Relaxed surfaces of Ti6Ga2N (P-3m1)

Miller indices refer to the conventional cell with roughly a = 5.7 Å, c = 4.7 Å. A slab's termination, or an adsorbate's site, needn't be the most stable one. Unless it was free, the lattice is the bulk crystal's, which may come from another functional.

A (10-10) slab (12 Ga, 6 N and 36 Ti atoms), relaxed in r2SCAN:
54
Lattice="5.7262 0 0 0 9.375 0 0 0 27.9683" pbc="T T F"
Ti 2.863 3.588 7.327
Ti 2.863 8.276 7.327
Ga 0 3.574 7.426
Ga 0 8.262 7.426
Ti 1.412 1.24 8.18
Ti 4.314 1.24 8.18
Ti 1.412 5.928 8.18
Ti 4.314 5.928 8.18
N 2.863 0.025 9.001
N 2.863 4.713 9.001
Ti 1.431 3.494 9.872
Ti 4.295 3.494 9.872
Ti 1.431 8.181 9.872
Ti 4.295 8.181 9.872
Ga 0 1.157 10.655
Ti 2.863 1.185 10.711
Ga 0 5.845 10.655
Ti 2.863 5.872 10.711
Ti 0 3.492 12.305
Ga 2.863 3.531 12.332
Ti 0 8.179 12.305
Ga 2.863 8.218 12.332
Ti 1.449 1.201 13.145
Ti 4.277 1.201 13.145
Ti 1.449 5.889 13.145
Ti 4.277 5.889 13.145
N 0 0 13.984
N 0 4.688 13.984
Ti 1.449 3.486 14.824
Ti 4.277 3.486 14.824
Ti 1.449 8.174 14.824
Ti 4.277 8.174 14.824
Ga 2.863 1.157 15.636
Ga 2.863 5.844 15.636
Ti 0 1.196 15.664
Ti 0 5.884 15.664
Ga 0 3.53 17.313
Ti 2.863 3.503 17.257
Ga 0 8.218 17.313
Ti 2.863 8.19 17.257
Ti 1.431 1.194 18.096
Ti 4.295 1.194 18.096
Ti 1.431 5.881 18.096
Ti 4.295 5.881 18.096
N 2.863 4.662 18.967
N 2.863 9.35 18.967
Ti 1.412 3.447 19.788
Ti 4.314 3.447 19.788
Ti 1.412 8.135 19.788
Ti 4.314 8.135 19.788
Ga 0 1.113 20.543
Ga 0 5.801 20.543
Ti 2.863 1.099 20.642
Ti 2.863 5.787 20.642

A (20-21) slab (12 Ga, 6 N and 36 Ti atoms, net moment 2.6 μB), relaxed in r2SCAN:
54
Lattice="5.7262 0 0 2.8631 10.6058 0 0 0 26.042" pbc="T T F"
Ti 2.863 6.621 7.431
N 2.863 10.59 7.375
Ti 1.46 1.418 7.455
Ti 4.266 1.418 7.455
Ga 5.726 6.864 7.453
Ga 2.863 3.835 7.741
Ti 5.726 4.073 7.662
Ti 4.303 9.192 7.774
Ti 7.15 9.192 7.774
Ga 2.863 0.239 9.539
Ti 4.275 5.631 9.504
Ti 7.177 5.631 9.504
Ti 5.726 0.215 9.578
N 5.726 4.155 9.679
Ti 1.43 2.676 9.872
Ti 4.297 2.676 9.872
Ga 2.863 8.028 9.928
Ti 5.726 8.031 9.951
Ga 2.863 4.401 11.7
Ti 5.726 4.438 11.727
Ti 4.274 9.735 11.785
Ti 7.178 9.735 11.785
Ti 2.863 1.55 12.039
N 5.726 8.268 11.976
Ga 5.726 1.587 12.087
Ti 4.269 6.826 12.138
Ti 7.183 6.826 12.138
Ti 1.406 3.286 13.904
Ti 4.32 3.286 13.904
Ga 2.863 8.525 13.955
Ti 5.726 8.562 14.003
N 2.863 1.843 14.066
Ti 1.411 0.377 14.257
Ti 4.315 0.377 14.257
Ti 2.863 5.674 14.315
Ga 5.726 5.711 14.342
Ti 2.863 2.081 16.091
Ga 5.726 2.084 16.114
Ti 4.293 7.436 16.17
Ti 7.16 7.436 16.17
N 2.863 5.957 16.363
Ti 1.412 4.481 16.538
Ti 4.314 4.481 16.538
Ti 2.863 9.897 16.464
Ga 5.726 9.873 16.503
Ti 1.439 0.92 18.268
Ti 4.287 0.92 18.268
Ga 5.726 6.276 18.302
Ti 2.863 6.039 18.38
Ga 2.863 3.248 18.589
Ti 5.726 3.491 18.611
Ti 4.323 8.693 18.587
Ti 7.129 8.693 18.587
N 2.863 10.128 18.667

A (0001) slab (8 Ga, 4 N and 24 Ti atoms, net moment 4.9 μB), relaxed in r2SCAN:
36
Lattice="5.7262 0 0 -2.8631 4.9591 0 0 0 31.1642" pbc="T T F"
Ga 2.863 1.653 7.312
Ti 0 1.679 7.376
Ti -1.409 4.12 7.376
Ti 1.409 4.12 7.376
N 0 0 8.539
Ga 0 3.306 9.688
Ti 1.447 0.835 9.758
Ti 4.279 0.835 9.758
Ti 2.863 3.288 9.758
Ti 0 1.677 12.037
Ti -1.411 4.121 12.037
Ti 1.411 4.121 12.037
Ga 2.863 1.653 12.084
N 0 0 13.238
Ti 1.449 0.837 14.442
Ti 4.277 0.837 14.442
Ga 0 3.306 14.393
Ti 2.863 3.285 14.442
Ti 0 1.674 16.722
Ti -1.414 4.122 16.722
Ti 1.414 4.122 16.722
Ga 2.863 1.653 16.771
N 0 0 17.926
Ti 1.452 0.838 19.127
Ti 4.274 0.838 19.127
Ga 0 3.306 19.08
Ti 2.863 3.282 19.127
Ti 0 1.671 21.406
Ti -1.416 4.124 21.406
Ti 1.416 4.124 21.406
Ga 2.863 1.653 21.476
N 0 0 22.626
Ti 1.454 0.84 23.789
Ti 4.272 0.84 23.789
Ti 2.863 3.28 23.789
Ga 0 3.306 23.852

A (02-21) slab (12 Ga, 6 N and 36 Ti atoms, net moment 1.4 μB), relaxed in r2SCAN with the first 18 atoms held:
54
Lattice="5.7262 0 0 -2.8631 10.6058 0 0 0 26.9608" pbc="T T F"
Ti 1.451 1.164 11.734
Ti 4.276 1.164 11.734
Ga 2.863 6.429 11.766
Ti 0 6.482 11.763
Ti 1.451 3.968 12.145
Ti 4.276 3.968 12.145
Ga 0 9.308 12.113
Ti 2.863 9.255 12.116
N 0 0.494 13.035
Ti -1.412 7.626 13.925
Ti 1.412 7.626 13.925
Ti 0 2.339 13.955
Ga 2.863 2.286 13.958
Ti 2.863 5.112 14.308
Ga 0 5.164 14.305
Ti -1.412 10.43 14.337
Ti 1.412 10.43 14.337
N 2.863 6.956 15.227
Ti 2.863 4.24 7.436
Ti -1.406 9.455 7.372
Ti 1.406 9.455 7.372
Ga 0 4.018 7.468
Ti 0 6.903 7.743
Ga 2.863 7.038 7.738
Ti 1.469 1.712 7.811
Ti 4.257 1.712 7.811
N 0 8.751 8.646
Ti 1.45 5.292 9.506
Ti 4.276 5.292 9.506
Ga 2.863 10.56 9.522
Ti 2.863 0.017 9.581
Ga 2.863 2.848 9.927
Ti 0 2.756 9.952
Ti -1.448 8.12 9.964
Ti 1.448 8.12 9.964
N 0 4.631 10.837
Ti 1.418 3.466 16.097
Ti 4.308 3.466 16.097
Ga 0 8.753 16.148
Ti 2.863 8.84 16.092
Ti 2.863 0.935 16.541
Ga 0 1.026 16.547
Ti -1.409 6.311 16.548
Ti 1.409 6.311 16.548
N 2.863 2.841 17.426
Ga 0 4.549 18.302
Ti 2.863 4.742 18.298
Ti -1.434 9.907 18.368
Ti 1.434 9.907 18.368
Ga 2.863 7.543 18.537
Ti 1.452 2.167 18.696
Ti 4.274 2.167 18.696
Ti 0 7.287 18.847
N 0 9.071 19.3

A (02-21) slab (24 Ga, 12 N and 72 Ti atoms), relaxed in r2SCAN:
108
Lattice="10.9855 0 0 2.9848 11.0566 0 0 0 27.8507" pbc="T T F"
N 7.166 9.93 7.669
Ti 8.893 9.47 8.095
Ti 0.97 1.207 8.275
Ti 7.37 3.94 8.333
Ti 1.803 3.987 8.263
Ti 2.537 6.707 8.263
Ti 3.229 9.54 8.264
Ga 6.411 1.255 8.403
Ga 7.9 6.746 8.401
Ti 3.752 0.482 8.605
Ga 10.051 3.231 8.65
Ti 10.658 6.028 8.646
Ti 5.997 8.749 8.611
Ga 11.552 8.736 8.643
Ti 9.135 0.495 8.673
Ti 4.57 3.266 8.699
Ti 5.291 5.939 8.698
N 12.455 5.533 9.529
N 10.962 0.01 9.551
Ga 2.474 2.299 10.418
Ti 8.003 2.316 10.425
Ti 8.752 5.036 10.416
Ga 3.958 7.827 10.416
Ti 9.464 7.845 10.378
Ti 4.799 10.561 10.417
Ti 10.198 10.574 10.389
Ti 3.282 5.051 10.473
Ga 6.019 4.308 10.836
Ga 7.486 9.843 10.821
Ti 5.173 1.595 10.871
Ti 10.749 1.566 10.877
Ti 11.492 4.292 10.862
Ti 6.651 7.075 10.874
Ti 12.214 7.093 10.855
Ti 12.957 9.829 10.861
N 6.982 1.076 11.731
N 8.48 6.617 11.728
Ti 3.239 0.588 12.621
Ti 8.772 0.589 12.634
Ti 4.006 3.385 12.627
Ti 4.747 6.107 12.63
Ti 10.269 6.135 12.629
Ti 5.491 8.925 12.62
Ga 10.946 8.91 12.64
Ga 9.471 3.377 12.652
Ti 1.204 2.645 13.039
Ga 1.994 5.394 13.011
Ti 2.686 8.169 13.015
Ti 8.219 8.179 13.045
Ga 3.493 10.917 13.009
Ti 8.954 10.912 13.043
Ti 6.745 2.639 13.059
Ti 7.49 5.378 13.054
N 2.991 2.154 13.935
N 4.471 7.694 13.916
Ti 4.776 1.679 14.836
Ti 10.228 1.669 14.805
Ga 5.468 4.454 14.839
Ti 10.957 4.47 14.796
Ti 6.258 7.204 14.812
Ti 11.702 7.209 14.792
Ga 6.954 9.987 14.842
Ti 12.478 9.993 14.808
Ti 1.971 0.922 15.231
Ga 7.502 0.938 15.21
Ti 2.715 3.742 15.22
Ti 8.178 3.712 15.221
Ti 3.456 6.463 15.223
Ga 8.977 6.471 15.199
Ti 4.223 9.26 15.23
Ti 9.676 9.259 15.217
N 9.967 3.231 16.123
N 11.466 8.772 16.12
Ti 5.49 0.019 16.989
Ga 10.962 0.004 17.029
Ti 0.811 2.772 16.977
Ti 6.233 2.755 16.996
Ga 12.428 5.54 17.015
Ti 6.956 5.556 16.988
Ti 2.289 8.252 16.98
Ti 7.698 8.282 16.974
Ga 3.504 2.022 17.434
Ti 4.18 4.798 17.377
Ti 9.695 4.812 17.435
Ga 4.988 7.549 17.433
Ti 10.444 7.531 17.425
Ti 5.648 10.344 17.434
Ti 8.983 2.003 17.472
Ti 11.234 10.331 17.462
N 5.993 4.315 18.322
N 7.486 9.839 18.3
Ti 1.466 1.099 19.239
Ga 6.895 1.113 19.208
Ti 7.79 3.821 19.204
Ti 2.17 3.908 19.153
Ti 2.892 6.581 19.152
Ga 8.397 6.618 19.201
Ti 3.709 9.365 19.246
Ti 9.312 9.354 19.178
Ga 12.036 8.592 19.448
Ga 10.547 3.101 19.45
Ti 11.077 5.908 19.517
Ti 4.234 0.311 19.586
Ti 4.925 3.144 19.588
Ti 5.661 5.863 19.587
Ti 6.492 8.643 19.577
Ti 9.555 0.377 19.756
N 3.281 10.974 20.182
